Relaxed structures: amorphous As41S50.7Te8.3

A learned potential made each cell by melting and quenching, and set its density. DFT then relaxed only the atoms.

A cell of the glass (As32S40Te7), relaxed in r2SCAN-D3:
79
Lattice="13.0678 0 0 0 13.0678 0 0 0 13.0678" pbc="T T T"
S 4.051 7.529 0.054
S 8.735 2.958 0.476
As 10.751 1.921 0.604
As 9.472 9.159 0.644
S 0.173 7.48 0.671
S 2.484 4.631 0.935
S 3.663 1.155 1.025
S 7.336 9.614 1.316
S 1.6 10.522 1.269
S 5.61 4.828 1.563
As 11.588 11.92 1.662
S 9.797 0.265 1.821
As 1.588 1.02 1.836
As 3.384 7.503 2.165
As 1.066 8.626 2.366
S 10.622 10.038 2.428
As 3.658 5.011 2.802
As 1.715 11.931 3.089
As 0.188 3.624 3.234
S 10.672 6.091 3.24
S 6.517 12.262 3.206
S 4.613 8.933 3.341
S 12.606 12.189 3.699
S 1.92 2.194 3.751
S 1.05 5.583 3.817
S 7.931 7.802 4.044
As 8.62 5.621 4.089
As 5.777 7.436 4.621
As 5.27 0.302 4.73
Te 6.421 2.617 4.859
As 7.81 11.383 4.863
Te 9.521 0.345 5.08
S 11.951 3.32 5.082
As 11.599 5.605 5.298
S 9.487 5.372 6.174
Te 10.889 9.285 6.157
Te 4.484 3.954 6.408
Te 2.062 6.397 6.498
S 5.744 8.751 6.452
S 2.761 11.24 6.523
S 6.434 12.361 6.524
As 2.644 0.505 6.603
As 12.118 11.52 7.089
As 1.079 3.487 7.259
S 0.688 0.975 7.419
Te 10.004 12.916 7.717
As 5.247 6.985 7.877
As 4.516 11.374 7.892
S 12.195 4.01 8.304
As 7.368 4.568 8.331
S 9.876 8.816 8.264
S 4.046 0.39 8.478
S 3.165 7.283 8.544
S 5.305 3.751 8.714
As 0.482 9.131 8.801
As 11.572 7.476 8.97
S 2.139 3.602 9.318
S 12.359 10.996 9.271
Te 8.708 2.892 9.755
S 6.108 7.811 9.809
As 7.956 6.523 9.901
As 0.432 4.874 10.004
S 7.262 12.096 10.173
As 12.815 1.652 10.721
S 1.374 8.702 10.802
As 8.203 10.129 10.801
S 11.256 7.462 11.197
S 10.862 0.887 11.61
S 4.024 11.936 11.616
As 3.169 0.955 11.827
S 12.914 3.631 11.841
S 1.062 0.168 11.921
As 9.371 4.382 11.893
S 7.546 5.704 11.979
As 12.673 9.029 12.148
As 6.155 12.41 12.181
S 9.763 10.878 12.293
As 6.297 9.941 12.465
As 4.356 5.251 12.822

A cell of the glass (As32S40Te6), relaxed in r2SCAN-D3:
78
Lattice="12.9945 0 0 0 12.9945 0 0 0 12.9945" pbc="T T T"
As 3.609 10.222 0.026
S 1.835 1.446 0.459
As 9.033 9.455 0.472
S 10.438 12.798 0.462
S 11.388 6.025 0.963
S 6.89 9.968 1.005
As 0.463 3.049 1.309
S 4.191 11.947 1.401
As 1.564 10.053 1.505
S 12.081 7.858 1.615
S 10.307 11.067 1.555
S 7.115 1.308 1.672
As 10.307 1.652 1.953
S 4.599 3.134 2.392
As 6.67 8.209 2.451
S 2.525 11.789 2.677
S 12.364 1.766 2.853
As 4.833 5.313 2.978
S 4.489 8.516 2.997
As 7.691 12.73 3.231
As 2.536 3.098 3.414
As 0.169 7.555 3.675
S 9.655 0.703 3.882
S 2.842 5.314 4.017
S 12.593 5.406 3.973
S 7.34 9.183 4.415
S 6.327 5.398 4.679
As 5.208 9.951 4.657
S 6.303 0.84 4.751
As 11.334 8.696 4.972
S 2.779 1.897 5.149
As 12.632 10.885 5.055
S 9.733 5.023 5.474
As 11.883 5.105 6.108
As 5.653 3.933 6.285
S 1.376 10.532 6.439
As 10.785 11.893 6.422
S 7.226 0.543 6.555
S 4.534 8.869 6.573
Te 11.823 1.357 6.656
As 9.01 3.45 6.94
As 1.925 3.81 7.179
Te 12.061 7.556 7.177
S 7.609 10.285 7.441
As 5.951 11.818 7.404
As 6.493 8.251 7.526
S 7.249 4.615 7.759
Te 4.013 5.278 7.805
S 2.313 1.87 8.281
As 0.894 11.625 8.383
Te 11.399 10.83 8.683
S 10.266 3.976 8.779
As 11.183 1.93 9.163
As 0.785 4.497 9.394
S 9.219 0.774 9.508
S 1.596 6.579 9.613
S 5.697 8.398 9.671
S 6.175 11.942 9.664
S 1.955 10.198 9.803
S 6.29 2.69 10.265
As 2.4 2.838 10.338
As 9.208 8.218 10.341
S 4.414 12.769 10.338
As 6.1 6.355 10.599
As 8.379 2.192 11.06
S 11.286 8.206 11.269
S 8.841 10.244 11.382
As 0.648 1.392 11.516
As 2.052 11.603 11.608
As 4.991 1.521 11.695
S 8.15 6.7 11.676
As 11.945 6.066 11.756
As 1.275 7.123 11.783
S 12.068 2.831 12.366
Te 7.292 0.197 12.542
S 4.93 6.838 12.549
Te 3.004 5.408 12.842
S 0.276 10.91 12.853

A cell of the glass (As34S41Te7), relaxed in r2SCAN-D3:
82
Lattice="13.2236 0 0 0 13.2236 0 0 0 13.2236" pbc="T T T"
S 7.833 2.008 0.139
As 5.084 11.883 0.338
S 1.792 9.105 0.651
As 1.255 6.949 1.048
As 5.955 1.737 1.282
As 9.699 1.622 1.454
S 3.309 6.054 1.524
As 12.522 3.919 1.698
As 3.825 9.256 1.691
S 3.754 11.5 2.127
S 10.333 3.686 2.213
Te 0.456 1.709 2.57
S 8.108 6.227 2.649
S 6.007 3.462 2.748
S 8.372 9.471 2.712
As 9.796 7.69 2.832
As 6.675 7.987 2.885
As 6.875 13.209 2.912
S 0.376 11.486 3.11
As 11.473 12.234 3.12
S 0.506 7.276 3.18
S 8.715 1.219 3.419
As 12.255 5.615 3.559
As 4.555 2.502 4.186
As 11.926 1.129 4.394
S 5.759 0.547 4.729
S 2.14 5.066 4.936
S 3.022 9.092 4.941
S 11.04 10.936 4.966
As 4.38 7.199 5.054
S 6.372 8.249 5.139
As 0.131 4.168 5.278
As 0.076 10.975 5.304
Te 10.078 7.626 5.524
S 2.107 0.705 5.615
S 5.202 3.712 5.949
S 3.958 10.637 5.895
Te 8.871 5.222 6.104
As 0.037 0.128 6.221
As 9.112 0.126 6.603
S 8.261 11.227 6.793
As 3.249 4.537 6.895
As 12.293 5.574 7.128
S 4.215 6.599 7.224
Te 3.286 0.34 7.769
As 2.719 10.988 7.775
S 7.75 1.298 7.943
As 1.104 8.384 7.917
S 12.301 9.301 7.916
As 7.711 6.334 8.23
S 10.715 0.038 8.279
S 0.862 6.115 8.359
As 6.794 11.747 8.4
S 11.666 3.866 8.496
S 6.105 9.575 8.635
S 9.589 7.503 8.79
As 4.307 10.407 9.716
As 9.142 0.648 9.817
S 4.23 4.275 9.776
S 7.804 4.673 9.794
As 11.847 10.446 9.943
Te 12.953 1.284 10.053
S 8.152 11.889 10.277
As 11.648 5.241 10.362
As 1.328 8.443 10.401
S 3.554 8.385 10.415
As 3.011 2.749 10.639
As 9.035 8.588 10.733
S 0.736 10.638 10.684
Te 4.807 0.725 10.753
As 6.77 6.212 11.161
S 0.469 4.792 11.269
S 11.189 8.814 11.429
S 10.74 3.648 11.713
Te 11.385 13.112 11.737
As 12.827 2.931 12.209
S 8.663 6.916 12.23
S 3.407 12.632 12.21
As 3.77 5.433 12.556
S 2.973 3.338 12.885
S 6.004 5.092 12.954
S 5.297 9.659 13.192

A cell of the glass (As32S40Te6), relaxed in r2SCAN-D3:
78
Lattice="12.9945 0 0 0 12.9945 0 0 0 12.9945" pbc="T T T"
S 12.28 12.68 0.154
As 12.14 6.272 0.296
As 11.092 3.28 0.458
S 4.212 6.507 0.57
As 4.723 4.309 0.749
S 6.508 1.112 1.268
As 12.3 10.68 1.286
As 9.569 8.908 1.524
As 2.636 1.687 1.703
S 1.601 8.044 1.801
S 7.477 9.688 1.817
S 6.672 4.438 1.926
As 5.206 12.325 1.884
S 3.414 3.677 2.492
As 3.387 6.983 2.657
S 10.511 10.631 2.702
S 0.952 11.321 2.668
S 9.588 7.042 2.833
Te 0.262 1.983 2.881
As 6.613 7.888 2.873
As 6.372 2.54 3.1
S 4.593 8.895 3.066
S 3.641 0.326 3.2
Te 0.037 5.142 3.256
As 0.274 7.794 3.668
As 9.037 0.55 3.754
S 8.513 2.734 3.891
As 12.814 12.657 4.175
S 7.101 12.516 4.458
As 9.402 7.668 5.028
S 7.19 8.291 5.044
S 1.937 7.719 5.224
As 2.05 9.985 5.28
S 1.367 0.319 5.671
S 9.919 0.112 5.848
As 0.322 4.274 5.753
S 9.16 5.551 5.797
As 8.491 11.297 5.771
S 2.528 4.478 6.048
S 12.905 10.341 6.099
S 12.521 6.227 6.729
S 2.897 10.48 7.344
As 1.047 11.81 7.428
S 4.137 1.827 7.604
S 10.888 3.264 7.581
As 10.582 5.513 7.611
S 7.183 11.44 7.63
S 9.954 9.51 7.778
As 2.704 3.783 8.241
As 7.838 1.957 8.306
Te 6.853 7.708 8.538
S 6.618 3.783 9.025
S 3.963 5.36 8.971
As 8.167 9.975 9.081
As 11.363 8.466 9.277
As 4.164 0.678 9.442
Te 10.912 0.237 9.536
As 9.871 2.649 9.532
Te 1.899 7.303 9.831
S 0.32 5.49 9.961
S 12.26 10.293 10.241
Te 6.892 0.498 10.287
As 8.847 6.227 10.557
As 5.572 7.619 10.831
S 2.536 10.373 10.787
S 3.921 2.334 11.001
S 9.902 8.177 10.989
As 6.103 2.958 11.087
S 5.864 9.8 11.373
As 0.779 9.077 11.488
S 12.67 2.918 11.9
As 0.812 4.881 12.097
S 7.213 6.541 12.065
As 10.288 12.707 12.086
As 3.913 10.05 12.543
S 10.218 5.288 12.717
S 9.491 1.7 12.786
S 4.178 12.28 12.836

A cell of the glass (As32S40Te7), relaxed in r2SCAN-D3:
79
Lattice="13.0678 0 0 0 13.0678 0 0 0 13.0678" pbc="T T T"
S 3.127 9.29 0.202
As 12.98 3.675 0.261
As 7.819 5.098 0.269
S 8.458 2.934 0.637
S 5.604 5.11 0.707
S 0.547 11.591 0.941
As 6.696 0.262 1.007
Te 9.965 11.326 1.432
S 12.981 8.269 1.463
As 2.747 11.142 1.471
S 6.122 11.194 1.512
As 9.356 7.982 1.745
S 8.821 5.804 2.172
As 5.287 1.744 2.516
S 12.704 3.904 2.537
S 3.144 4.133 2.729
As 12.999 10.211 2.661
As 5.207 5.076 2.965
As 7.814 10.944 3.02
S 7.624 8.684 3.077
As 0.655 1.935 3.161
As 2.146 6.148 3.168
S 4.198 7.1 3.292
S 12.006 0.418 3.436
S 2.107 10.197 3.442
S 3.781 0.391 3.534
S 6.647 1.624 4.333
S 10.243 2.987 4.346
S 11.784 7.313 4.636
S 0.709 2.22 5.431
S 9.263 4.428 5.391
S 9.984 10.001 5.368
As 4.98 0.512 5.459
As 9.876 1.023 5.513
S 1.827 6.153 5.466
As 9.772 7.733 5.545
S 5.628 11.404 5.452
As 12.344 0.473 5.706
As 12.743 5.631 5.853
S 0.236 9.694 6.154
As 7.293 11.641 7.022
As 6.477 4.572 7.129
S 5.423 6.497 7.214
As 11.393 10.343 7.16
S 8.872 1.812 7.344
As 1.655 10.976 7.447
As 9.906 3.876 7.514
S 3.406 3.42 7.606
S 3.336 9.463 7.722
As 13.016 6.959 8.04
S 7.101 9.667 8.096
Te 10.566 7.939 8.195
S 8.298 5.017 8.548
Te 1.96 1.191 8.627
S 6.178 12.736 8.692
As 5.221 3.239 8.818
S 11.65 0.61 9.059
As 4.015 6.42 9.056
S 12.673 5.193 9.448
S 0.475 10.676 9.351
As 9.736 12.618 9.654
As 3.799 9.927 9.894
As 6.202 10.807 9.882
S 5.104 4.93 10.32
As 0.271 12.773 10.259
S 4.904 8.025 10.422
Te 2.027 2.773 10.873
S 10.613 10.93 10.94
As 12.4 6.6 11.223
S 8.758 0.79 11.326
Te 5.42 0.692 11.867
As 9.868 2.695 11.91
S 1.461 6.801 11.912
As 8.75 10.768 12.25
Te 8.517 8.136 12.325
As 0.984 8.942 12.634
Te 2.761 0.909 12.716
S 11.461 5.293 12.814
S 11.694 1.8 12.943

A cell of the glass (As32S40Te6), relaxed in r2SCAN-D3:
78
Lattice="12.9945 0 0 0 12.9945 0 0 0 12.9945" pbc="T T T"
S 7.311 0.241 0.216
S 2.095 3.757 0.324
As 5.827 4.42 0.352
S 10.719 5.285 0.613
S 2.76 11.555 0.675
S 11.872 8.665 0.845
As 5.322 0.991 0.996
As 10.346 3.074 1.099
As 2.309 0.705 1.188
S 0.066 0.873 1.196
S 6.702 6.141 1.549
S 9.484 10.883 1.507
As 3.06 8.447 1.888
S 5.392 3.029 2.047
S 2.934 6.166 1.984
As 6.563 9.445 2.13
As 8.135 12.593 2.258
S 8.745 3.115 2.684
As 8.966 9.062 2.765
S 1.433 8.872 3.109
S 6.382 11.441 3.164
As 0.093 1.517 3.374
S 12.527 3.728 3.358
As 5.746 6.191 3.61
S 11.03 0.651 3.743
S 5.324 8.457 3.783
As 9.85 2.41 4.57
S 7.84 6.193 4.585
S 8.901 10.054 4.795
Te 2.967 11.788 4.864
S 5.362 1.274 4.997
S 8.514 0.644 5.189
As 0.73 3.887 5.308
S 2.552 7.095 5.46
As 10.859 9.132 5.459
As 0.383 6.395 5.623
As 3.331 1.163 6.036
As 0.818 10.89 5.975
As 7.882 7.523 6.449
S 10.135 7.232 6.51
As 6.869 1.065 6.679
Te 3.947 4.401 6.712
S 12.407 2.939 6.886
S 0.291 12.831 6.98
S 7.002 11.837 7.239
As 11.072 12.403 7.32
S 11.063 10.134 7.509
As 7.474 4.077 7.6
As 2.823 6.669 7.685
Te 4.354 10.018 7.746
S 0.592 6.12 7.859
As 11.178 4.455 8.104
Te 1.708 9.537 8.107
S 4.022 0.873 8.2
S 7.436 6.231 8.262
S 9.351 3.162 8.605
As 4.185 3.067 8.939
S 6.389 3.316 9.437
As 6.893 12.154 9.485
S 8.33 10.461 9.836
Te 10.984 12.541 10.003
As 4.699 10.829 10.183
Te 12.286 3.967 10.42
S 0.095 0.598 10.454
S 1.584 12.134 10.477
S 11.699 7.62 10.786
S 5.587 8.914 11.01
As 9.992 4.824 11.499
S 4.8 1.713 11.907
S 1.876 8.944 11.92
As 7.398 9.928 11.872
As 2.542 1.943 12
As 10.633 9.238 12.01
S 9.022 2.914 12.252
S 8.667 8.094 12.272
As 0.994 10.991 12.363
As 0.194 7.417 12.484
As 3.525 5.452 12.919
